Relaxed structures from a DFT study of Nb on Ti's site in TiN (Fm-3m)

They can include metastable forms and reference structures, such as a clean host or a free molecule. Learned potentials proposed many of the starting structures, and made any amorphous part.

A periodic cell (N64NbTi63), relaxed in PBEsol:
128
Lattice="0 8.4076 8.4076 8.4076 0 8.4076 8.4076 8.4076 0" pbc="T T T"
N 2.1 2.103 2.102
N 4.202 4.205 2.102
Ti 6.304 4.205 2.103
N 6.304 6.308 2.101
Ti 8.402 6.306 2.104
Ti 6.305 8.409 2.103
Ti 10.506 8.409 2.104
N 8.405 8.408 2.155
Ti 2.101 2.104 4.205
N 4.201 2.104 4.203
Ti 6.301 2.105 4.201
Ti 0 4.205 4.205
N 2.1 4.205 4.203
Ti 4.199 4.204 4.203
N 6.303 4.205 4.204
Ti 8.409 4.205 4.203
N 4.202 6.307 4.203
Ti 6.302 6.307 4.205
N 8.405 6.304 4.205
Ti 10.509 6.307 4.205
N 6.301 8.409 4.204
Ti 8.409 8.409 4.212
N 10.511 8.409 4.205
Ti 12.607 8.41 4.204
N 8.405 10.514 4.204
Ti 6.301 0.001 6.301
Ti 4.203 2.103 6.306
N 6.304 2.103 6.306
Ti 8.402 2.106 6.304
Ti 2.099 4.205 6.304
N 4.202 4.205 6.304
Ti 6.305 4.208 6.304
N 8.405 4.207 6.302
Ti 10.506 4.208 6.304
N 2.098 6.308 6.306
Ti 4.205 6.307 6.306
N 6.305 6.309 6.307
Ti 8.403 6.308 6.306
N 10.506 6.309 6.307
Ti 12.611 6.308 6.306
N 4.203 8.409 6.302
Ti 6.303 8.407 6.305
N 8.405 8.41 6.307
Ti 10.508 8.407 6.305
N 12.607 8.409 6.302
Ti 4.206 10.511 6.306
N 6.305 10.509 6.307
Ti 8.403 10.513 6.308
N 10.505 10.509 6.307
N 8.405 12.611 6.303
Nb 8.407 0.005 8.41
Ti 6.301 2.105 8.408
Ti 10.51 2.106 8.408
N 8.406 2.157 8.405
N 6.301 4.207 8.407
Ti 8.409 4.212 8.406
N 10.51 4.207 8.407
Ti 12.607 4.205 8.407
Ti 2.105 6.302 8.408
N 4.203 6.304 8.407
Ti 6.301 6.307 8.406
N 8.406 6.308 8.408
Ti 10.51 6.307 8.406
N 12.608 6.304 8.407
Ti 14.706 6.303 8.408
N 2.151 8.408 8.406
Ti 4.208 8.409 8.405
N 6.306 8.41 8.408
Ti 8.408 8.41 8.406
N 10.505 8.41 8.409
Ti 12.598 8.41 8.406
N 14.66 8.408 8.406
N 4.203 10.513 8.407
Ti 6.303 10.513 8.406
N 8.405 10.508 8.408
Ti 10.508 10.513 8.406
N 12.608 10.514 8.407
N 6.301 12.611 8.407
Ti 8.408 12.602 8.406
N 10.51 12.611 8.407
Ti 12.606 12.613 8.407
N 8.405 14.666 8.406
Ti 6.305 4.208 10.51
N 8.405 4.206 10.512
Ti 10.506 4.208 10.51
Ti 4.206 6.307 10.509
N 6.306 6.309 10.507
Ti 8.403 6.31 10.511
N 10.505 6.309 10.507
Ti 12.61 6.307 10.508
N 4.202 8.409 10.511
Ti 6.305 8.407 10.512
N 8.406 8.41 10.505
Ti 10.506 8.407 10.512
N 12.609 8.409 10.512
Ti 4.207 10.511 10.508
N 6.305 10.509 10.507
Ti 8.403 10.511 10.509
N 10.505 10.509 10.507
Ti 12.61 10.511 10.508
N 14.711 10.511 10.51
Ti 16.81 10.51 10.507
N 8.405 12.612 10.511
Ti 10.507 12.613 10.511
N 12.609 12.613 10.51
N 10.507 14.715 10.509
N 8.405 6.305 12.609
Ti 10.51 6.306 12.61
N 6.301 8.409 12.61
Ti 8.408 8.409 12.6
N 10.509 8.409 12.61
Ti 12.605 8.411 12.612
N 8.405 10.514 12.61
Ti 10.51 10.512 12.609
N 12.61 10.512 12.611
Ti 14.71 10.512 12.613
N 10.508 12.613 12.611
Ti 12.606 12.612 12.611
N 14.71 12.613 12.611
N 12.609 14.714 12.611
Ti 14.709 14.714 12.609
N 8.406 8.408 14.664
Ti 10.511 8.409 14.707
N 10.507 10.51 14.714
N 12.609 12.613 14.712
Ti 14.712 12.612 14.711
N 14.712 14.716 14.714
Ti 16.81 14.71 14.708
